Relaxed structures from a DFT study of a Si dangling bond (backed by two C and one N) near the interface of nitrided SiO2 on 4H-SiC(11-20)

They can include metastable forms and reference structures, such as a clean host or a free molecule. Learned potentials proposed many of the starting structures, and made any amorphous part.

A reaction's end (C68H6N12O61Si107), relaxed in r2SCAN:
254
Lattice="10.6618 0 0 0 10.0772 0 0.2082 1.0451 27.3764" pbc="T T T"
C 2.693 2.128 0.612
Si 2.6 0.183 0.662
Si 7.979 0.369 0.745
Si 0.921 2.87 0.676
Si 9.93 5.373 0.707
Si 6.172 7.794 0.73
C 6.264 9.667 0.731
Si 6.243 2.832 0.809
Si 4.559 5.271 0.803
Si 0.916 7.836 0.812
N 7.83 2.124 0.927
N 0.855 4.633 0.884
N 6.182 4.586 0.922
N 4.595 7.021 0.941
N 9.991 7.123 0.925
N 0.976 9.6 0.893
C 8.907 4.65 2.146
Si 0.041 0.226 2.21
Si 5.346 0.245 2.232
C 10.674 2.114 2.167
Si 3.558 2.735 2.243
Si 8.882 2.757 2.2
Si 1.795 5.261 2.238
Si 7.137 5.268 2.222
C 7.178 7.154 2.179
Si 3.62 7.738 2.244
Si 8.953 7.782 2.207
C 3.588 9.647 2.171
C 8.931 9.684 2.184
C 5.322 2.13 2.275
C 3.558 4.629 2.25
C 1.848 7.141 2.259
Si 2.691 0.203 3.751
Si 8.04 0.231 3.763
C 2.667 2.103 3.763
C 8.037 2.134 3.777
Si 0.891 2.737 3.757
Si 6.245 2.75 3.793
C 0.908 4.629 3.779
C 6.259 4.644 3.786
Si 4.47 5.26 3.793
Si 9.794 5.266 3.753
C 4.492 7.16 3.8
C 9.803 7.167 3.778
Si 0.929 7.778 3.79
Si 6.273 7.781 3.761
C 0.908 9.672 3.777
C 6.258 9.674 3.759
Si 5.368 0.221 5.304
Si 10.694 0.222 5.318
C 5.355 2.117 5.319
C 10.685 2.116 5.308
Si 3.574 2.734 5.309
Si 8.911 2.744 5.318
C 3.578 4.624 5.32
C 8.912 4.633 5.302
Si 1.8 5.256 5.317
Si 7.138 5.266 5.319
C 1.815 7.154 5.322
C 7.149 7.16 5.306
Si 3.594 7.78 5.324
Si 8.922 7.782 5.315
C 3.587 9.668 5.301
C 8.917 9.671 5.307
Si 0.914 2.738 6.85
Si 9.804 5.261 6.846
Si 6.254 7.78 6.844
C 6.251 9.668 6.844
Si 2.696 10.298 6.849
Si 8.028 10.301 6.849
C 2.69 2.115 6.854
C 8.022 2.119 6.858
Si 6.244 2.742 6.854
C 0.915 4.627 6.855
C 6.248 4.631 6.856
Si 4.471 5.258 6.857
C 4.478 7.154 6.861
C 9.81 7.156 6.851
Si 0.924 7.778 6.855
C 0.92 9.667 6.86
C 5.355 2.117 8.386
C 10.688 2.113 8.391
Si 3.579 2.739 8.397
Si 8.912 2.738 8.398
C 3.581 4.628 8.393
C 8.914 4.627 8.387
Si 1.805 5.257 8.391
Si 7.139 5.261 8.389
C 1.814 7.152 8.386
C 7.146 7.155 8.377
Si 3.59 7.779 8.397
Si 8.922 7.777 8.386
C 3.585 9.668 8.392
C 8.919 9.666 8.389
Si 5.362 10.3 8.381
Si 10.695 10.296 8.403
C 2.688 2.113 9.944
C 8.019 2.114 9.94
Si 0.908 2.732 9.935
Si 6.242 2.741 9.922
C 0.914 4.621 9.927
C 6.249 4.63 9.926
Si 4.474 5.259 9.928
Si 9.799 5.253 9.928
C 9.815 7.148 9.918
C 4.486 7.156 9.934
Si 0.931 7.772 9.923
Si 6.263 7.779 9.915
C 6.255 9.667 9.91
Si 2.699 10.294 9.941
Si 8.032 10.296 9.93
C 0.923 9.662 9.953
C 1.826 7.151 11.445
C 7.155 7.159 11.445
Si 5.376 10.3 11.443
C 5.358 2.124 11.453
C 10.681 2.105 11.473
Si 3.569 2.741 11.487
Si 8.897 2.723 11.492
C 3.595 4.633 11.465
C 8.9 4.617 11.473
Si 1.809 5.244 11.459
Si 7.127 5.263 11.465
Si 3.607 7.776 11.479
Si 8.942 7.776 11.455
C 3.588 9.673 11.486
C 8.917 9.668 11.472
Si 10.695 10.285 11.507
Si 0.868 2.696 13.042
Si 6.228 2.746 13.01
C 0.908 4.6 13.006
C 6.242 4.636 13.043
Si 4.458 5.265 13.027
Si 9.821 5.258 12.985
C 4.53 7.147 13.044
C 9.865 7.146 12.987
Si 0.973 7.763 13.003
Si 6.296 7.773 13.004
C 6.271 9.668 12.981
Si 2.683 10.312 13.037
Si 8.048 10.273 13.041
C 2.644 2.119 13.07
C 7.997 2.101 13.07
C 0.929 9.652 13.107
N 5.203 2.116 14.287
N 3.469 4.599 14.344
N 1.991 7.079 14.269
N 7.3 7.112 14.304
N 10.553 1.977 14.357
Si 1.859 5.344 14.441
N 8.989 9.553 14.38
Si 5.325 10.429 14.401
Si 3.621 2.846 14.501
Si 7.217 5.352 14.491
Si 3.567 7.794 14.51
Si 8.914 7.79 14.468
C 3.628 9.66 14.513
Si 8.968 2.739 14.567
C 8.974 4.641 14.569
Si 10.58 10.301 14.595
H 3.119 10.016 15.419
O 6.328 10.08 15.609
H 8.387 2.247 15.835
O 6.433 4.895 15.829
O 0.894 5.124 15.759
O 9.62 7.08 15.778
Si 9.953 5.468 15.94
O 4.161 7.284 15.933
O 3.125 2.487 16.028
O 0.433 9.858 16.107
O 4.133 4.642 17.164
Si 6.378 9.97 17.19
Si 5.718 5.01 17.255
Si 3.32 3.277 17.45
O 9.5 5.004 17.423
Si 4.619 7.555 17.457
O 7.753 9.274 17.605
O 5.114 9.08 17.651
Si 0.518 9.92 17.742
O 6.405 1.366 17.803
O 5.823 6.526 17.792
O 1.884 3.523 18.121
O 0.365 1.391 18.155
O 6.395 3.957 18.268
O 1.94 9.39 18.306
O 4.212 2.458 18.538
O 3.407 7.288 18.491
O 10.065 9.077 18.58
Si 5.823 2.522 18.739
Si 0.918 2.608 19.043
Si 9.845 4.972 19
Si 8.512 9.219 19.024
O 0.407 6.002 19.303
Si 2.734 8.459 19.377
O 10.296 3.491 19.464
O 7.868 7.969 19.819
O 8.599 5.44 19.931
O 8.267 10.538 19.942
O 3.933 9.259 20.098
O 6.315 2.29 20.244
O 1.771 2.096 20.313
O 1.773 7.844 20.533
Si 0.634 6.726 20.736
Si 8.412 6.812 20.796
Si 7.213 1.153 20.968
O 9.886 7.356 21.242
Si 4.569 9.741 21.504
O 6.154 10.098 21.457
O 3.757 1.018 21.836
Si 2.34 1.764 21.773
O 0.985 5.621 21.876
O 8.075 1.891 22.125
O 7.465 6.558 22.066
O 1.188 0.874 22.507
O 4.299 8.591 22.583
O 2.613 3.095 22.662
O 9.678 4.036 22.693
O 7.001 4.141 22.942
Si 8.313 3.197 23.06
Si 10.822 5.094 23.169
Si 6.84 5.719 23.322
O 5.306 6.17 23.604
O 2.959 6.85 23.659
H 2.268 7.531 23.662
Si 4.779 7.731 23.882
O 10.205 6.33 23.989
O 6.314 8.339 24.076
Si 1.005 10.767 24.102
Si 2.284 3.322 24.224
O 1.219 4.526 24.259
H 2.716 6.199 24.333
O 10.121 10.61 24.469
O 8.564 2.682 24.581
O 1.938 9.534 24.569
O 7.728 5.852 24.685
O 1.588 2.008 24.849
O 8.826 8.184 25.032
O 7.51 10.418 24.966
O 3.554 3.71 25.131
Si 9.093 6.601 25.123
Si 8.846 1.215 25.191
Si 7.345 8.827 25.174
O 4.133 8.353 25.293
Si 2.897 9.212 25.854
O 9.549 6.099 26.595
Si 4.013 3.966 26.66
O 6.898 8.362 26.657
O 3.37 10.562 26.663
O 9.099 1.228 26.783
H 0.393 3.6 26.814
O 1.909 8.388 26.847
O 5.564 3.453 26.861
O 4.078 5.603 26.864
H 5.935 11.058 27.215

A reaction's end (C68H6N12O61Si107), relaxed in r2SCAN:
254
Lattice="10.6618 0 0 0 10.0772 0 0.2082 1.0451 27.3764" pbc="T T T"
Si 2.613 0.146 0.62
C 2.698 2.114 0.582
Si 7.984 0.381 0.745
Si 0.925 2.859 0.68
Si 9.928 5.355 0.717
Si 6.191 7.798 0.73
C 6.275 9.668 0.732
Si 6.244 2.83 0.81
Si 4.572 5.268 0.807
Si 0.935 7.8 0.822
N 7.823 2.125 0.945
N 0.86 4.616 0.886
N 6.194 4.583 0.923
N 4.617 7.018 0.93
N 0.995 9.568 0.893
N 10.014 7.086 0.976
Si 0.058 0.211 2.199
Si 5.354 0.241 2.228
C 0.026 2.101 2.161
Si 3.563 2.724 2.228
Si 8.892 2.749 2.2
C 3.566 4.62 2.248
C 8.913 4.636 2.153
Si 1.804 5.25 2.237
Si 7.147 5.259 2.224
C 7.192 7.147 2.177
Si 3.636 7.731 2.237
Si 8.967 7.771 2.219
C 3.599 9.637 2.153
C 8.944 9.676 2.172
C 5.325 2.124 2.273
C 1.869 7.127 2.27
Si 2.699 0.195 3.737
Si 8.052 0.224 3.757
C 2.675 2.095 3.753
C 8.046 2.126 3.777
Si 0.9 2.727 3.752
Si 6.253 2.743 3.789
C 0.916 4.62 3.778
C 6.267 4.637 3.787
Si 4.478 5.251 3.79
Si 9.803 5.258 3.756
C 4.504 7.152 3.795
C 9.813 7.16 3.79
Si 0.941 7.769 3.792
Si 6.283 7.775 3.759
C 0.919 9.662 3.772
C 6.268 9.667 3.754
Si 0.041 0.215 5.312
Si 5.376 0.215 5.298
C 5.363 2.111 5.316
C 10.693 2.109 5.305
Si 3.582 2.727 5.301
Si 8.92 2.737 5.316
C 3.586 4.617 5.318
C 8.921 4.626 5.303
Si 1.808 5.249 5.315
Si 7.146 5.259 5.318
C 1.825 7.146 5.323
C 7.158 7.154 5.305
Si 3.603 7.773 5.319
Si 8.932 7.777 5.319
C 3.596 9.662 5.291
C 8.926 9.665 5.304
C 2.698 2.109 6.847
Si 0.921 2.733 6.845
Si 9.812 5.256 6.846
Si 6.262 7.775 6.841
C 6.259 9.664 6.84
Si 2.704 10.293 6.841
Si 8.036 10.296 6.845
C 8.029 2.113 6.856
Si 6.252 2.737 6.851
C 0.923 4.621 6.853
C 6.256 4.626 6.854
Si 4.478 5.253 6.854
C 4.486 7.149 6.857
C 9.818 7.15 6.854
Si 0.933 7.773 6.854
C 0.929 9.662 6.856
C 5.362 2.113 8.383
C 10.695 2.109 8.387
Si 3.586 2.735 8.391
Si 8.918 2.734 8.395
C 3.588 4.624 8.39
C 8.921 4.623 8.386
Si 1.812 5.253 8.388
Si 7.146 5.258 8.387
C 1.822 7.148 8.385
C 7.153 7.151 8.375
Si 3.597 7.775 8.392
Si 8.929 7.774 8.385
C 3.592 9.665 8.386
C 8.926 9.663 8.386
Si 5.369 10.296 8.376
Si 10.702 10.293 8.398
C 2.694 2.111 9.939
C 8.025 2.111 9.937
Si 0.914 2.729 9.93
Si 6.248 2.739 9.918
C 0.92 4.618 9.925
C 6.255 4.628 9.925
Si 4.481 5.257 9.924
Si 9.806 5.25 9.927
C 9.822 7.146 9.918
C 4.492 7.154 9.931
Si 0.938 7.77 9.92
Si 6.269 7.777 9.912
C 0.929 9.66 9.949
C 6.261 9.664 9.906
Si 2.705 10.292 9.934
Si 8.038 10.294 9.925
C 5.364 2.124 11.45
C 1.832 7.15 11.443
C 7.16 7.158 11.442
Si 5.381 10.299 11.438
C 10.686 2.104 11.468
Si 3.575 2.74 11.481
Si 8.902 2.722 11.489
C 3.601 4.632 11.462
C 8.906 4.616 11.473
Si 1.815 5.243 11.456
Si 7.133 5.262 11.463
Si 3.613 7.775 11.475
Si 8.948 7.775 11.452
C 3.594 9.672 11.481
C 8.923 9.667 11.468
Si 10.7 10.284 11.501
Si 0.873 2.697 13.037
Si 6.233 2.746 13.006
C 0.913 4.601 13.003
C 6.248 4.636 13.042
Si 4.463 5.265 13.023
Si 9.826 5.259 12.985
C 4.535 7.148 13.041
C 9.87 7.146 12.985
Si 0.978 7.764 12.999
Si 6.301 7.773 13
C 6.275 9.668 12.977
Si 2.688 10.312 13.03
Si 8.052 10.274 13.036
C 2.648 2.12 13.063
C 8.001 2.102 13.068
C 0.933 9.652 13.102
N 5.206 2.117 14.284
N 3.473 4.601 14.338
N 1.996 7.082 14.267
N 7.305 7.114 14.302
N 10.557 1.98 14.352
Si 1.863 5.346 14.437
N 8.992 9.555 14.374
Si 5.329 10.43 14.395
Si 3.624 2.848 14.492
Si 7.222 5.354 14.49
Si 3.572 7.797 14.504
Si 8.918 7.793 14.463
C 3.632 9.662 14.508
Si 8.973 2.741 14.564
C 8.979 4.644 14.572
Si 10.582 10.304 14.586
H 3.122 10.018 15.413
O 6.33 10.082 15.604
H 8.394 2.246 15.833
O 6.442 4.901 15.833
O 0.898 5.131 15.756
O 9.624 7.087 15.775
Si 9.958 5.476 15.942
O 4.166 7.291 15.931
O 3.12 2.495 16.019
O 0.429 9.866 16.101
O 4.133 4.656 17.15
Si 6.376 9.985 17.185
Si 5.718 5.019 17.253
Si 3.309 3.297 17.433
O 9.513 5.032 17.436
Si 4.62 7.563 17.454
O 7.76 9.311 17.607
O 5.121 9.086 17.652
Si 0.516 9.943 17.732
O 6.386 1.383 17.792
O 5.823 6.533 17.794
O 0.372 1.416 18.138
O 1.872 3.559 18.096
O 6.382 3.967 18.277
O 1.937 9.402 18.286
O 4.191 2.474 18.528
O 3.405 7.3 18.487
O 10.067 9.115 18.59
Si 5.799 2.531 18.734
Si 0.92 2.636 19.025
Si 9.844 4.992 19.015
Si 8.514 9.257 19.027
O 0.409 6.008 19.346
Si 2.722 8.473 19.361
O 10.293 3.504 19.465
O 7.88 7.997 19.813
O 8.592 5.463 19.94
O 8.257 10.567 19.958
O 3.916 9.289 20.075
O 6.271 2.285 20.242
O 1.799 2.132 20.28
O 1.768 7.87 20.526
Si 0.64 6.752 20.77
Si 8.411 6.843 20.795
Si 7.185 1.166 20.975
O 9.882 7.367 21.268
Si 4.55 9.757 21.479
O 6.142 10.087 21.457
Si 2.369 1.813 21.741
O 3.782 1.053 21.821
O 1.014 5.67 21.93
O 8.011 1.936 22.139
O 7.435 6.631 22.056
O 1.23 0.912 22.468
O 4.25 8.581 22.547
O 2.656 3.165 22.602
O 9.633 4.077 22.635
O 6.943 4.216 22.894
Si 8.257 3.269 23.033
Si 10.799 5.095 23.167
Si 6.788 5.783 23.292
O 5.253 6.295 23.549
Si 4.884 7.868 23.847
O 10.151 6.281 24.022
O 6.328 8.522 24.077
Si 1.02 10.826 24.063
Si 2.349 3.352 24.177
O 1.147 4.433 24.251
O 10.107 10.891 24.348
O 8.465 2.833 24.586
O 1.803 9.522 24.586
O 7.635 5.934 24.678
O 1.765 1.986 24.794
O 7.55 10.512 24.948
O 8.827 8.217 24.957
O 3.593 3.777 25.094
Si 9.037 6.623 25.123
O 3.951 8.197 25.137
Si 8.841 1.378 25.174
Si 7.4 8.934 25.18
Si 2.806 9.138 25.803
H 0.402 4.024 25.932
H 10.495 9.173 26.044
H 10.527 9.792 26.435
Si 4.023 3.983 26.642
O 9.489 6.161 26.606
O 6.928 8.417 26.634
O 3.358 10.467 26.627
O 9.078 1.3 26.762
O 0.23 3.547 26.755
O 5.572 3.456 26.854
O 4.094 5.609 26.872
O 1.938 8.299 26.879
H 5.942 11.057 27.217

A reaction's end (C68H6N12O61Si107), relaxed in HSE06:
254
Lattice="10.6618 0 0 0 10.0772 0 0.2082 1.0451 27.3764" pbc="T T T"
Si 2.659 0.167 0.639
C 2.802 2.121 0.65
Si 1.035 2.863 0.675
Si 9.964 5.418 0.682
Si 6.214 7.804 0.73
C 6.291 9.672 0.741
Si 7.999 0.374 0.758
Si 6.255 2.83 0.84
N 0.881 4.633 0.849
Si 4.605 5.272 0.814
Si 0.958 7.853 0.818
N 6.223 4.585 0.931
N 4.648 7.021 0.933
N 1.027 9.611 0.886
N 7.816 2.105 0.981
N 10.049 7.154 0.973
C 0.058 2.124 2.134
C 8.948 4.663 2.118
Si 0.087 0.237 2.192
Si 5.383 0.25 2.239
Si 8.925 2.768 2.18
C 3.594 4.633 2.249
Si 1.826 5.265 2.211
Si 7.18 5.275 2.219
C 1.901 7.145 2.247
C 7.224 7.163 2.17
Si 3.67 7.739 2.235
Si 8.998 7.799 2.22
C 3.632 9.642 2.159
C 8.974 9.697 2.179
C 5.359 2.131 2.301
Si 3.613 2.735 2.255
Si 2.728 0.209 3.732
Si 0.928 2.746 3.734
Si 9.833 5.277 3.731
Si 8.084 0.248 3.752
C 2.701 2.109 3.758
C 8.088 2.15 3.77
Si 6.296 2.76 3.792
C 0.945 4.638 3.756
C 6.301 4.654 3.779
Si 4.51 5.268 3.783
C 4.539 7.167 3.789
C 9.845 7.176 3.78
Si 0.972 7.786 3.774
Si 6.317 7.79 3.75
C 0.948 9.681 3.76
C 6.303 9.682 3.754
Si 0.07 0.235 5.298
Si 5.406 0.233 5.29
C 0.062 2.128 5.287
C 5.394 2.128 5.309
Si 3.611 2.744 5.295
Si 8.954 2.758 5.304
C 3.616 4.634 5.305
C 8.953 4.647 5.282
Si 1.839 5.267 5.293
Si 7.179 5.279 5.305
C 1.857 7.165 5.303
C 7.192 7.171 5.292
Si 3.635 7.791 5.306
Si 8.963 7.795 5.306
C 3.627 9.679 5.281
C 8.957 9.684 5.293
C 2.726 2.128 6.834
C 8.058 2.133 6.838
Si 0.952 2.752 6.824
Si 6.281 2.757 6.837
C 0.953 4.641 6.829
C 6.286 4.646 6.837
Si 4.508 5.272 6.836
Si 9.843 5.277 6.823
C 4.518 7.168 6.841
C 9.851 7.17 6.836
Si 0.963 7.792 6.831
Si 6.293 7.795 6.823
C 0.959 9.681 6.837
C 6.289 9.682 6.825
Si 2.733 10.312 6.825
Si 8.065 10.316 6.828
C 5.388 2.133 8.363
C 10.722 2.129 8.361
Si 3.613 2.755 8.371
Si 8.946 2.755 8.372
C 3.616 4.644 8.367
C 8.949 4.643 8.361
Si 1.841 5.274 8.362
Si 7.176 5.279 8.365
C 1.853 7.169 8.36
C 7.184 7.171 8.353
Si 3.627 7.795 8.371
Si 8.959 7.794 8.362
C 3.62 9.684 8.365
C 8.955 9.683 8.364
Si 0.068 10.313 8.376
Si 5.397 10.317 8.355
C 2.718 2.131 9.913
C 8.05 2.133 9.91
Si 0.94 2.75 9.901
Si 6.274 2.76 9.891
C 0.947 4.64 9.895
C 6.282 4.649 9.898
Si 4.509 5.279 9.896
Si 9.834 5.272 9.898
C 4.522 7.175 9.906
C 9.852 7.167 9.891
Si 0.966 7.792 9.89
Si 6.297 7.798 9.884
C 0.957 9.681 9.924
C 6.288 9.686 9.881
Si 2.732 10.313 9.908
Si 8.064 10.316 9.899
C 5.387 2.146 11.418
C 10.708 2.126 11.433
C 8.931 4.638 11.441
C 3.627 4.655 11.429
Si 1.842 5.266 11.422
Si 7.159 5.284 11.433
C 1.861 7.172 11.409
C 7.189 7.18 11.41
Si 3.641 7.797 11.445
Si 8.975 7.798 11.42
C 8.949 9.689 11.437
Si 5.406 10.322 11.407
Si 8.926 2.744 11.457
Si 3.599 2.763 11.451
C 3.62 9.694 11.451
Si 10.725 10.307 11.472
Si 9.851 5.283 12.947
C 9.9 7.169 12.946
C 6.302 9.691 12.942
C 2.668 2.143 13.025
C 8.023 2.126 13.032
Si 0.894 2.719 12.996
Si 6.254 2.77 12.97
C 0.935 4.623 12.964
C 6.272 4.66 13.007
Si 4.487 5.289 12.986
C 4.564 7.171 13.009
Si 1.005 7.788 12.96
Si 6.329 7.796 12.963
Si 2.711 10.336 12.992
Si 8.078 10.298 13.001
C 0.957 9.677 13.071
N 5.221 2.141 14.242
N 2.023 7.104 14.221
N 10.577 2.005 14.306
N 3.493 4.626 14.293
N 7.336 7.138 14.257
N 9.018 9.577 14.334
Si 3.642 2.876 14.449
Si 1.886 5.372 14.392
Si 7.249 5.383 14.45
Si 8.945 7.816 14.417
Si 5.347 10.457 14.352
Si 8.998 2.767 14.521
C 9.004 4.67 14.533
Si 3.593 7.823 14.467
C 3.652 9.688 14.466
Si 10.601 10.333 14.552
H 3.146 10.045 15.371
O 6.337 10.109 15.567
O 0.921 5.162 15.709
O 9.649 7.113 15.728
H 8.425 2.274 15.791
O 6.462 4.945 15.792
Si 9.985 5.507 15.898
O 4.166 7.332 15.904
O 3.127 2.536 15.972
O 0.436 9.924 16.078
O 4.146 4.687 17.101
Si 6.381 10.017 17.146
Si 5.726 5.055 17.205
Si 3.319 3.332 17.386
O 9.544 5.074 17.395
Si 4.628 7.599 17.424
O 5.129 9.121 17.618
O 7.758 9.338 17.574
O 6.4 1.416 17.744
Si 0.527 9.985 17.709
O 5.826 6.565 17.753
O 0.42 1.45 18.144
O 1.897 3.59 18.077
O 6.389 3.999 18.223
O 1.935 9.412 18.254
O 4.202 2.5 18.464
O 3.428 7.338 18.47
O 10.061 9.176 18.556
Si 5.804 2.566 18.675
Si 0.947 2.682 19.02
Si 9.864 5.033 18.974
Si 8.51 9.296 18.991
O 0.427 6.045 19.314
Si 2.732 8.507 19.336
O 10.309 3.548 19.424
O 7.892 8.031 19.776
O 8.611 5.504 19.895
O 8.225 10.596 19.921
O 3.91 9.34 20.055
O 6.251 2.325 20.188
O 1.797 2.216 20.309
O 1.78 7.9 20.499
Si 0.651 6.785 20.736
Si 8.425 6.878 20.753
Si 7.163 1.217 20.928
O 9.893 7.4 21.226
O 6.111 10.165 21.447
Si 4.527 9.8 21.468
O 3.719 1.06 21.844
Si 2.333 1.865 21.776
O 1.017 5.705 21.896
O 8.02 2.015 22.045
O 7.447 6.669 22.012
O 1.16 0.998 22.49
O 4.255 8.599 22.514
O 2.645 3.185 22.669
O 9.631 4.15 22.677
O 6.956 4.276 22.9
Si 8.254 3.306 22.991
Si 10.812 5.179 23.158
Si 6.822 5.848 23.273
O 5.283 6.34 23.546
Si 4.87 7.904 23.83
O 10.195 6.412 23.973
O 6.3 8.575 24.072
Si 0.965 10.874 24.083
Si 2.293 3.403 24.232
O 1.142 4.532 24.256
O 10.066 10.815 24.413
O 8.409 2.771 24.505
O 7.71 6.031 24.635
O 1.808 9.605 24.574
O 1.625 2.068 24.834
O 8.816 8.373 24.884
O 7.454 10.574 25.002
Si 9.087 6.801 25.061
O 3.921 8.233 25.107
Si 8.802 1.361 25.188
O 3.556 3.761 25.152
Si 7.359 8.991 25.18
H 10.213 4.226 25.74
Si 2.797 9.193 25.784
H 8.732 4.148 26.135
O 9.617 3.937 26.435
O 9.526 6.446 26.561
O 6.936 8.423 26.626
O 3.376 10.496 26.628
H 0.864 3.433 26.741
Si 4.057 3.987 26.673
O 9.079 1.253 26.77
O 1.88 8.373 26.83
O 5.612 3.47 26.862
O 4.132 5.614 26.88
H 5.966 11.068 27.226
